Relaxed crystal structures

TaGe9 (P-31m), relaxed in r2SCAN:
{"group": "P-31m", "cell": {"a": 6.768, "c": 4.996}, "sites": [["Ta", "1a", 0, 0, 0], ["Ge", "1b", 0, 0, 0.5], ["Ge", "2d", "1/3", "2/3", 0.5], ["Ge", "6k", 0.3663, 0, 0.1836]]}

TaGe9 (Cmcm), relaxed in r2SCAN:
{"group": "Cmcm", "cell": {"a": 3.815, "b": 56.421, "c": 3.885}, "sites": [["Ge", "4c", 0, 0.0128, 0.25], ["Ge", "4c", 0, 0.5389, 0.25], ["Ge", "4c", 0, 0.4354, 0.25], ["Ge", "4c", 0, 0.9093, 0.25], ["Ge", "4c", 0, 0.1165, 0.25], ["Ge", "4c", 0, 0.6429, 0.25], ["Ge", "4c", 0, 0.3303, 0.25], ["Ge", "4c", 0, 0.8007, 0.25], ["Ta", "4c", 0, 0.7156, 0.25], ["Ge", "4c", 0, 0.2503, 0.25]]}

TaGe9 (Pmma), relaxed in r2SCAN:
{"group": "Pmma", "cell": {"a": 3.903, "b": 3.903, "c": 109.127}, "sites": [["Ge", "2e", 0.25, 0, 0.0066], ["Ge", "2f", 0.25, 0.5, 0.0199], ["Ge", "2f", 0.25, 0.5, 0.9669], ["Ge", "2e", 0.25, 0, 0.9536], ["Ge", "2e", 0.25, 0, 0.0596], ["Ge", "2f", 0.25, 0.5, 0.0729], ["Ge", "2f", 0.25, 0.5, 0.9139], ["Ge", "2e", 0.25, 0, 0.9007], ["Ge", "2e", 0.25, 0, 0.1126], ["Ge", "2f", 0.25, 0.5, 0.1258], ["Ge", "2f", 0.25, 0.5, 0.8609], ["Ge", "2e", 0.25, 0, 0.8477], ["Ge", "2e", 0.25, 0, 0.1656], ["Ge", "2f", 0.25, 0.5, 0.1788], ["Ge", "2f", 0.25, 0.5, 0.8079], ["Ge", "2e", 0.25, 0, 0.7947], ["Ge", "2e", 0.25, 0, 0.2186], ["Ge", "2f", 0.25, 0.5, 0.2318], ["Ge", "2f", 0.25, 0.5, 0.7549], ["Ge", "2e", 0.25, 0, 0.7417], ["Ge", "2e", 0.25, 0, 0.2716], ["Ge", "2f", 0.25, 0.5, 0.2848], ["Ge", "2f", 0.25, 0.5, 0.7019], ["Ge", "2e", 0.25, 0, 0.6887], ["Ge", "2e", 0.25, 0, 0.3246], ["Ge", "2f", 0.25, 0.5, 0.3379], ["Ge", "2f", 0.25, 0.5, 0.6486], ["Ge", "2e", 0.25, 0, 0.6347], ["Ge", "2e", 0.25, 0, 0.3804], ["Ta", "2f", 0.25, 0.5, 0.6112], ["Ge", "2e", 0.25, 0, 0.5941], ["Ge", "2f", 0.25, 0.5, 0.4062], ["Ta", "2e", 0.25, 0, 0.4247], ["Ge", "2f", 0.25, 0.5, 0.5705], ["Ge", "2f", 0.25, 0.5, 0.4454], ["Ta", "2e", 0.25, 0, 0.5494], ["Ge", "2e", 0.25, 0, 0.469], ["Ge", "2f", 0.25, 0.5, 0.5314], ["Ta", "2f", 0.25, 0.5, 0.4871], ["Ge", "2e", 0.25, 0, 0.5079]]}

TaGe9 (Cmmm), relaxed in r2SCAN:
{"group": "Cmmm", "cell": {"a": 4.005, "b": 220.528, "c": 4.01}, "sites": [["Ta", "2b", 0.5, 0, 0], ["Ta", "2d", 0, 0, 0.5], ["Ge", "4i", 0, 0.0097, 0], ["Ta", "4j", 0, 0.5098, 0.5], ["Ta", "4i", 0, 0.5195, 0], ["Ta", "4j", 0, 0.0191, 0.5], ["Ge", "4i", 0, 0.0277, 0], ["Ge", "4i", 0, 0.5343, 0], ["Ge", "4j", 0, 0.5407, 0.5], ["Ge", "4j", 0, 0.0472, 0.5], ["Ge", "4i", 0, 0.0536, 0], ["Ge", "4i", 0, 0.5601, 0], ["Ge", "4j", 0, 0.5665, 0.5], ["Ge", "4j", 0, 0.073, 0.5], ["Ge", "4i", 0, 0.0794, 0], ["Ge", "4i", 0, 0.5858, 0], ["Ge", "4j", 0, 0.5923, 0.5], ["Ge", "4j", 0, 0.0987, 0.5], ["Ge", "4i", 0, 0.1052, 0], ["Ge", "4i", 0, 0.6116, 0], ["Ge", "4j", 0, 0.618, 0.5], ["Ge", "4j", 0, 0.1245, 0.5], ["Ge", "4i", 0, 0.1309, 0], ["Ge", "4i", 0, 0.6373, 0], ["Ge", "4j", 0, 0.6438, 0.5], ["Ge", "4j", 0, 0.1502, 0.5], ["Ge", "4i", 0, 0.1567, 0], ["Ge", "4i", 0, 0.6631, 0], ["Ge", "4j", 0, 0.6695, 0.5], ["Ge", "4j", 0, 0.176, 0.5], ["Ge", "4i", 0, 0.1824, 0], ["Ge", "4i", 0, 0.6888, 0], ["Ge", "4j", 0, 0.6953, 0.5], ["Ge", "4j", 0, 0.2017, 0.5], ["Ge", "4i", 0, 0.2082, 0], ["Ge", "4i", 0, 0.7146, 0], ["Ge", "4j", 0, 0.721, 0.5], ["Ge", "4j", 0, 0.2275, 0.5], ["Ge", "4i", 0, 0.2339, 0], ["Ge", "4i", 0, 0.7403, 0], ["Ge", "4j", 0, 0.7468, 0.5]]}

TaGe9 (Cmcm), relaxed in r2SCAN:
{"group": "Cmcm", "cell": {"a": 3.973, "b": 222.81, "c": 3.958}, "sites": [["Ge", "4c", 0, 0.0032, 0.25], ["Ge", "4c", 0, 0.5096, 0.25], ["Ge", "4c", 0, 0.4839, 0.25], ["Ge", "4c", 0, 0.9775, 0.25], ["Ge", "4c", 0, 0.0289, 0.25], ["Ge", "4c", 0, 0.5353, 0.25], ["Ge", "4c", 0, 0.4583, 0.25], ["Ge", "4c", 0, 0.9519, 0.25], ["Ge", "4c", 0, 0.0546, 0.25], ["Ge", "4c", 0, 0.561, 0.25], ["Ge", "4c", 0, 0.4326, 0.25], ["Ge", "4c", 0, 0.9262, 0.25], ["Ge", "4c", 0, 0.0803, 0.25], ["Ge", "4c", 0, 0.5867, 0.25], ["Ge", "4c", 0, 0.4069, 0.25], ["Ge", "4c", 0, 0.9005, 0.25], ["Ge", "4c", 0, 0.1059, 0.25], ["Ge", "4c", 0, 0.6123, 0.25], ["Ge", "4c", 0, 0.3812, 0.25], ["Ge", "4c", 0, 0.8748, 0.25], ["Ge", "4c", 0, 0.1316, 0.25], ["Ge", "4c", 0, 0.638, 0.25], ["Ge", "4c", 0, 0.3555, 0.25], ["Ge", "4c", 0, 0.8491, 0.25], ["Ge", "4c", 0, 0.1573, 0.25], ["Ge", "4c", 0, 0.6637, 0.25], ["Ge", "4c", 0, 0.3298, 0.25], ["Ge", "4c", 0, 0.8234, 0.25], ["Ge", "4c", 0, 0.183, 0.25], ["Ge", "4c", 0, 0.6894, 0.25], ["Ge", "4c", 0, 0.3041, 0.25], ["Ge", "4c", 0, 0.7976, 0.25], ["Ge", "4c", 0, 0.2088, 0.25], ["Ge", "4c", 0, 0.7155, 0.25], ["Ta", "4c", 0, 0.2758, 0.25], ["Ge", "4c", 0, 0.2257, 0.25], ["Ta", "4c", 0, 0.7654, 0.25], ["Ta", "4c", 0, 0.7346, 0.25], ["Ge", "4c", 0, 0.2434, 0.25], ["Ta", "4c", 0, 0.2552, 0.25]]}

TaGe9 (I-4), relaxed in r2SCAN:
{"group": "I-4", "cell": {"a": 9.07, "c": 5.769}, "sites": [["Ta", "2a", 0, 0, 0], ["Ge", "2d", 0, 0.5, 0.75], ["Ge", "8g", 0.1021, 0.2024, 0.2591], ["Ge", "8g", 0.399, 0.8035, -0.0013]]}

TaGe9 (Cmcm), relaxed in r2SCAN:
{"group": "Cmcm", "cell": {"a": 3.983, "b": 218.446, "c": 3.986}, "sites": [["Ge", "4c", 0, 0.0033, 0.25], ["Ge", "4c", 0, 0.5098, 0.25], ["Ge", "4c", 0, 0.4837, 0.25], ["Ge", "4c", 0, 0.9772, 0.25], ["Ge", "4c", 0, 0.0294, 0.25], ["Ge", "4c", 0, 0.5359, 0.25], ["Ge", "4c", 0, 0.4576, 0.25], ["Ge", "4c", 0, 0.951, 0.25], ["Ge", "4c", 0, 0.0555, 0.25], ["Ge", "4c", 0, 0.562, 0.25], ["Ge", "4c", 0, 0.4315, 0.25], ["Ge", "4c", 0, 0.9249, 0.25], ["Ge", "4c", 0, 0.0816, 0.25], ["Ge", "4c", 0, 0.5881, 0.25], ["Ge", "4c", 0, 0.4054, 0.25], ["Ge", "4c", 0, 0.8988, 0.25], ["Ge", "4c", 0, 0.1077, 0.25], ["Ge", "4c", 0, 0.6142, 0.25], ["Ge", "4c", 0, 0.3792, 0.25], ["Ge", "4c", 0, 0.8727, 0.25], ["Ge", "4c", 0, 0.1338, 0.25], ["Ge", "4c", 0, 0.6403, 0.25], ["Ge", "4c", 0, 0.3531, 0.25], ["Ge", "4c", 0, 0.8466, 0.25], ["Ge", "4c", 0, 0.1599, 0.25], ["Ge", "4c", 0, 0.6664, 0.25], ["Ge", "4c", 0, 0.327, 0.25], ["Ge", "4c", 0, 0.8205, 0.25], ["Ge", "4c", 0, 0.186, 0.25], ["Ge", "4c", 0, 0.6926, 0.25], ["Ge", "4c", 0, 0.3008, 0.25], ["Ge", "4c", 0, 0.7939, 0.25], ["Ge", "4c", 0, 0.2136, 0.25], ["Ge", "4c", 0, 0.2849, 0.25], ["Ta", "4c", 0, 0.7233, 0.25], ["Ge", "4c", 0, 0.7744, 0.25], ["Ta", "4c", 0, 0.2343, 0.25], ["Ta", "4c", 0, 0.2656, 0.25], ["Ge", "4c", 0, 0.7567, 0.25], ["Ta", "4c", 0, 0.7447, 0.25]]}

TaGe9 (P21/c), relaxed in r2SCAN:
{"group": "P2_1/c", "cell": {"a": 63.19, "b": 3.925, "c": 6.914, "beta": 93.14}, "sites": [["Ta", "4e", 0.0147, 0.2478, 0.1187], ["Ta", "4e", 0.0569, 0.2371, 0.9037], ["Ge", "4e", 0.027, 0.7468, 0.8791], ["Ge", "4e", 0.0652, 0.7456, 0.6568], ["Ge", "4e", 0.0997, 0.0608, 0.943], ["Ge", "4e", 0.1151, 0.5483, 0.1232], ["Ge", "4e", 0.1539, 0.5186, 0.1461], ["Ge", "4e", 0.1673, 0.0151, 0.3217], ["Ge", "4e", 0.2062, 0.0067, 0.3411], ["Ge", "4e", 0.2196, 0.5053, 0.5164], ["Ge", "4e", 0.2584, 0.5023, 0.5361], ["Ge", "4e", 0.2718, 0.0018, 0.7113], ["Ge", "4e", 0.3107, 0.0008, 0.7309], ["Ge", "4e", 0.324, 0.5006, 0.906], ["Ge", "4e", 0.3629, 0.5003, 0.9256], ["Ge", "4e", 0.3762, 0.0002, 0.1007], ["Ge", "4e", 0.4151, 0.0001, 0.1204], ["Ge", "4e", 0.4284, 0.5001, 0.2955], ["Ge", "4e", 0.4673, 0, 0.8151], ["Ge", "4e", 0.4806, 0, 0.4902]]}
